Relaxed crystal structures

Fe15GaGe4 (P4/mmm), relaxed in r2SCAN:
{"group": "P4/mmm", "cell": {"a": 3.659, "c": 18.276}, "sites": [["Fe", "1a", 0, 0, 0], ["Fe", "2e", 0, 0.5, 0.5], ["Fe", "2g", 0, 0, 0.1996], ["Fe", "2g", 0, 0, 0.3992], ["Fe", "4i", 0, 0.5, 0.0996], ["Fe", "4i", 0, 0.5, 0.2992], ["Ga", "1c", 0.5, 0.5, 0], ["Ge", "2h", 0.5, 0.5, 0.1992], ["Ge", "2h", 0.5, 0.5, 0.3996]]}

MgFeGe (P4/nmm), relaxed in r2SCAN:
{"group": "P4/nmm", "origin": 2, "cell": {"a": 3.816, "c": 6.598}, "sites": [["Mg", "2c", 0.25, 0.25, 0.3361], ["Fe", "2a", 0.75, 0.25, 0], ["Ge", "2c", 0.25, 0.25, 0.753]]}
